Relaxed crystal structures

SiSb4 (R-3m), relaxed in r2SCAN+rVV10:
{"group": "R-3m", "cell": {"a": 4.036, "c": 27.96}, "sites": [["Si", "3a", 0, 0, 0], ["Sb", "6c", 0, 0, 0.1347], ["Sb", "6c", 0, 0, 0.3892]]}

SiSb4 (P-3m1), relaxed in r2SCAN+rVV10:
{"group": "P-3m1", "cell": {"a": 4.228, "c": 18.827}, "sites": [["Si", "2c", 0, 0, 0.0617], ["Sb", "2d", "1/3", "2/3", 0.119], ["Sb", "2d", "2/3", "1/3", 0.2501], ["Sb", "2c", 0, 0, 0.3319], ["Sb", "2d", "1/3", "2/3", 0.4589]]}

SiSb4 (P-3m1), relaxed in r2SCAN+rVV10:
{"group": "P-3m1", "cell": {"a": 4.191, "c": 150.875}, "sites": [["Si", "2d", "1/3", "2/3", 0.0022], ["Si", "2d", "1/3", "2/3", 0.0179], ["Si", "2c", 0, 0, 0.0224], ["Si", "2c", 0, 0, 0.038], ["Si", "2d", "2/3", "1/3", 0.0424], ["Si", "2d", "2/3", "1/3", 0.0581], ["Si", "2d", "1/3", "2/3", 0.0625], ["Si", "2d", "1/3", "2/3", 0.078], ["Sb", "2c", 0, 0, 0.0853], ["Sb", "2d", "2/3", "1/3", 0.1021], ["Sb", "2d", "1/3", "2/3", 0.1125], ["Sb", "2c", 0, 0, 0.1285], ["Sb", "2d", "2/3", "1/3", 0.1389], ["Sb", "2d", "1/3", "2/3", 0.1547], ["Sb", "2c", 0, 0, 0.1651], ["Sb", "2d", "2/3", "1/3", 0.1809], ["Sb", "2d", "1/3", "2/3", 0.1913], ["Sb", "2c", 0, 0, 0.2071], ["Sb", "2d", "2/3", "1/3", 0.2175], ["Sb", "2d", "1/3", "2/3", 0.2332], ["Sb", "2c", 0, 0, 0.2437], ["Sb", "2d", "2/3", "1/3", 0.2594], ["Sb", "2d", "1/3", "2/3", 0.2698], ["Sb", "2c", 0, 0, 0.2855], ["Sb", "2d", "2/3", "1/3", 0.296], ["Sb", "2d", "1/3", "2/3", 0.3117], ["Sb", "2c", 0, 0, 0.3222], ["Sb", "2d", "2/3", "1/3", 0.3379], ["Sb", "2d", "1/3", "2/3", 0.3483], ["Sb", "2c", 0, 0, 0.364], ["Sb", "2d", "2/3", "1/3", 0.3745], ["Sb", "2d", "1/3", "2/3", 0.3902], ["Sb", "2c", 0, 0, 0.4006], ["Sb", "2d", "2/3", "1/3", 0.4163], ["Sb", "2d", "1/3", "2/3", 0.4268], ["Sb", "2c", 0, 0, 0.4425], ["Sb", "2d", "2/3", "1/3", 0.4529], ["Sb", "2d", "1/3", "2/3", 0.4686], ["Sb", "2c", 0, 0, 0.4791], ["Sb", "2d", "2/3", "1/3", 0.4948]]}

SiSb4 (P21/m), relaxed in r2SCAN+rVV10:
{"group": "P2_1/m", "cell": {"a": 7.566, "b": 4.183, "c": 73.509, "beta": 93.13}, "sites": [["Si", "2e", 0.0032, 0.25, 0.0084], ["Si", "2e", 0.5056, 0.25, 0.0083], ["Si", "2e", 0.2646, 0.25, 0.0267], ["Si", "2e", 0.7642, 0.25, 0.0277], ["Si", "2e", 0.2734, 0.75, 0.0428], ["Si", "2e", 0.7731, 0.75, 0.0451], ["Si", "2e", 0.0435, 0.75, 0.0624], ["Si", "2e", 0.5225, 0.75, 0.0628], ["Sb", "2e", 0.0993, 0.25, 0.0839], ["Sb", "2e", 0.4852, 0.25, 0.0843], ["Sb", "2e", 0.8122, 0.25, 0.1226], ["Sb", "2e", 0.3066, 0.75, 0.1232], ["Sb", "2e", 0.151, 0.25, 0.1442], ["Sb", "2e", 0.6508, 0.75, 0.1434], ["Sb", "2e", 0.4934, 0.25, 0.1757], ["Sb", "2e", 0.9921, 0.75, 0.1759], ["Sb", "2e", 0.8346, 0.25, 0.1967], ["Sb", "2e", 0.3351, 0.75, 0.1965], ["Sb", "2e", 0.1746, 0.25, 0.2282], ["Sb", "2e", 0.6742, 0.75, 0.2282], ["Sb", "2e", 0.5168, 0.25, 0.2491], ["Sb", "2e", 0.017, 0.75, 0.249], ["Sb", "2e", 0.8557, 0.25, 0.2805], ["Sb", "2e", 0.3556, 0.75, 0.2805], ["Sb", "2e", 0.1985, 0.25, 0.3014], ["Sb", "2e", 0.6985, 0.75, 0.3013], ["Sb", "2e", 0.5365, 0.25, 0.3328], ["Sb", "2e", 0.0365, 0.75, 0.3328], ["Sb", "2e", 0.8796, 0.25, 0.3536], ["Sb", "2e", 0.3796, 0.75, 0.3536], ["Sb", "2e", 0.2172, 0.25, 0.3851], ["Sb", "2e", 0.7172, 0.75, 0.3851], ["Sb", "2e", 0.5604, 0.25, 0.4059], ["Sb", "2e", 0.0604, 0.75, 0.4059], ["Sb", "2e", 0.8978, 0.25, 0.4373], ["Sb", "2e", 0.3978, 0.75, 0.4373], ["Sb", "2e", 0.2411, 0.25, 0.4582], ["Sb", "2e", 0.7411, 0.75, 0.4582], ["Sb", "2e", 0.5784, 0.25, 0.4896], ["Sb", "2e", 0.0783, 0.75, 0.4896]]}

SiSb4 (P2/c), relaxed in r2SCAN+rVV10:
{"group": "P2/c", "cell": {"a": 6.301, "b": 57.704, "c": 6.345, "beta": 93.12}, "sites": [["Si", "4g", 0.0629, 0.0501, 0.0817], ["Si", "4g", 0.065, 0.0167, 0.5836], ["Si", "4g", 0.4342, 0.0501, 0.0775], ["Si", "4g", 0.4352, 0.0168, 0.5784], ["Sb", "4g", 0.0194, 0.204, 0.4801], ["Sb", "4g", 0.0204, 0.0932, 0.5188], ["Sb", "4g", 0.0205, 0.2587, 0.9787], ["Sb", "4g", 0.0198, 0.3117, 0.4789], ["Sb", "4g", 0.02, 0.3661, 0.9787], ["Sb", "4g", 0.0198, 0.4191, 0.4788], ["Sb", "4g", 0.0199, 0.4734, 0.9787], ["Sb", "4g", 0.0216, 0.1522, 0.9782], ["Sb", "4g", 0.4739, 0.0931, 0.5245], ["Sb", "4g", 0.4792, 0.1518, 0.0215], ["Sb", "4g", 0.48, 0.2586, 0.0214], ["Sb", "4g", 0.4802, 0.3115, 0.5212], ["Sb", "4g", 0.4801, 0.366, 0.0213], ["Sb", "4g", 0.4801, 0.4191, 0.5212], ["Sb", "4g", 0.4801, 0.4734, 0.0213], ["Sb", "4g", 0.4807, 0.2037, 0.5202]]}

Sb (Imma), no spin, relaxed in r2SCAN+rVV10:
{"group": "Imma", "cell": {"a": 4.287, "b": 6.195, "c": 4.586}, "sites": [["Sb", "4e", 0, 0.25, 0.0394]]}

SiSb4 (R-3), relaxed in r2SCAN+rVV10:
{"group": "R-3", "cell": {"a": 7.557, "c": 121.572}, "sites": [["Si", "6c", 0, 0, 0.0098], ["Si", "18f", 0.5061, 0.0109, 0.0096], ["Si", "18f", 0.8344, 0.6673, 0.0168], ["Sb", "6c", 0, 0, 0.3525], ["Sb", "18f", 0.9886, 0.6694, 0.0375], ["Sb", "6c", 0, 0, 0.0499], ["Sb", "6c", 0, 0, 0.3854], ["Sb", "6c", 0, 0, 0.7164], ["Sb", "18f", 0.3337, -0.0089, 0.0683], ["Sb", "18f", 0.0012, 0.6667, 0.081], ["Sb", "6c", 0, 0, 0.0992], ["Sb", "6c", 0, 0, 0.432], ["Sb", "6c", 0, 0, 0.7658], ["Sb", "18f", 0.3335, -0.0006, 0.1115], ["Sb", "18f", 0.0001, 0.6665, 0.1297], ["Sb", "6c", 0, 0, 0.1421], ["Sb", "6c", 0, 0, 0.4755], ["Sb", "6c", 0, 0, 0.8088], ["Sb", "18f", 0.3333, -0.0004, 0.1605]]}

SiSb4 (I41/a), relaxed in r2SCAN+rVV10:
{"group": "I4_1/a", "origin": 1, "cell": {"a": 11.345, "c": 4.653}, "sites": [["Si", "4a", 0, 0, 0], ["Sb", "16f", 0.8342, 0.1035, 0.3098]]}

SiSb4 (P21/m), relaxed in r2SCAN+rVV10:
{"group": "P2_1/m", "cell": {"a": 6.277, "b": 4.17, "c": 87.183, "beta": 91.4}, "sites": [["Si", "2e", 0.9412, 0.25, 0.0057], ["Si", "2e", 0.5626, 0.25, 0.0057], ["Si", "2e", 0.0714, 0.25, 0.0312], ["Si", "2e", 0.4494, 0.25, 0.0312], ["Si", "2e", 0.952, 0.75, 0.0424], ["Si", "2e", 0.5762, 0.75, 0.0425], ["Si", "2e", 0.0854, 0.75, 0.0677], ["Si", "2e", 0.4594, 0.75, 0.0677], ["Sb", "2e", 0.0067, 0.25, 0.0851], ["Sb", "2e", 0.5516, 0.25, 0.0855], ["Sb", "2e", 0.087, 0.75, 0.1168], ["Sb", "2e", 0.5389, 0.75, 0.1156], ["Sb", "2e", 0.0586, 0.25, 0.1399], ["Sb", "2e", 0.5956, 0.25, 0.1406], ["Sb", "2e", 0.1365, 0.75, 0.1692], ["Sb", "2e", 0.5879, 0.75, 0.1665], ["Sb", "2e", 0.1146, 0.25, 0.1926], ["Sb", "2e", 0.653, 0.25, 0.1941], ["Sb", "2e", 0.1906, 0.75, 0.2218], ["Sb", "2e", 0.6462, 0.75, 0.2182], ["Sb", "2e", 0.1791, 0.25, 0.2452], ["Sb", "2e", 0.7183, 0.25, 0.2478], ["Sb", "2e", 0.2523, 0.75, 0.2748], ["Sb", "2e", 0.712, 0.75, 0.2711], ["Sb", "2e", 0.2466, 0.25, 0.298], ["Sb", "2e", 0.785, 0.25, 0.3014], ["Sb", "2e", 0.3168, 0.75, 0.3282], ["Sb", "2e", 0.7793, 0.75, 0.3245], ["Sb", "2e", 0.3123, 0.25, 0.3512], ["Sb", "2e", 0.8491, 0.25, 0.3549], ["Sb", "2e", 0.3797, 0.75, 0.3816], ["Sb", "2e", 0.8441, 0.75, 0.3779], ["Sb", "2e", 0.3752, 0.25, 0.4046], ["Sb", "2e", 0.9108, 0.25, 0.4084], ["Sb", "2e", 0.4413, 0.75, 0.4351], ["Sb", "2e", 0.9064, 0.75, 0.4313], ["Sb", "2e", 0.4369, 0.25, 0.458], ["Sb", "2e", 0.9717, 0.25, 0.4618], ["Sb", "2e", 0.5022, 0.75, 0.4886], ["Sb", "2e", 0.9675, 0.75, 0.4847]]}

SiSb4 (P21/m), no spin, relaxed in r2SCAN+rVV10:
{"group": "P2_1/m", "cell": {"a": 7.538, "b": 4.169, "c": 37.76, "beta": 87.21}, "sites": [["Si", "2e", 0.2488, 0.75, 0.0122], ["Si", "2e", 0.7434, 0.75, 0.0206], ["Si", "2e", 1.0027, 0.75, 0.0521], ["Si", "2e", 0.4713, 0.75, 0.0531], ["Sb", "2e", 0.0316, 0.25, 0.0941], ["Sb", "2e", 0.4163, 0.25, 0.0951], ["Sb", "2e", 0.7047, 0.25, 0.1712], ["Sb", "2e", 0.1991, 0.75, 0.1718], ["Sb", "2e", 0.022, 0.25, 0.2128], ["Sb", "2e", 0.5221, 0.75, 0.2118], ["Sb", "2e", 0.333, 0.25, 0.2748], ["Sb", "2e", 0.8314, 0.75, 0.2751], ["Sb", "2e", 0.6526, 0.25, 0.3158], ["Sb", "2e", 0.1532, 0.75, 0.3154], ["Sb", "2e", 0.9611, 0.25, 0.3773], ["Sb", "2e", 0.4605, 0.75, 0.3774], ["Sb", "2e", 0.2817, 0.25, 0.4181], ["Sb", "2e", 0.7819, 0.75, 0.418], ["Sb", "2e", 0.5896, 0.25, 0.4797], ["Sb", "2e", 0.0894, 0.75, 0.4796]]}

SiSb4 (P-3m1), relaxed in r2SCAN+rVV10:
{"group": "P-3m1", "cell": {"a": 4.204, "c": 56.467}, "sites": [["Si", "2c", 0, 0, 0.0209], ["Si", "2d", "1/3", "2/3", 0.0321], ["Si", "2d", "1/3", "2/3", 0.0735], ["Sb", "2c", 0, 0, 0.1376], ["Sb", "2c", 0, 0, 0.2354], ["Sb", "2c", 0, 0, 0.347], ["Sb", "2c", 0, 0, 0.4443], ["Sb", "2d", "1/3", "2/3", 0.1651], ["Sb", "2d", "1/3", "2/3", 0.2774], ["Sb", "2d", "1/3", "2/3", 0.3747], ["Sb", "2d", "1/3", "2/3", 0.4861], ["Sb", "2d", "1/3", "2/3", 0.5835], ["Sb", "2d", "1/3", "2/3", 0.6949], ["Sb", "2d", "1/3", "2/3", 0.7923], ["Sb", "2d", "1/3", "2/3", 0.9069]]}
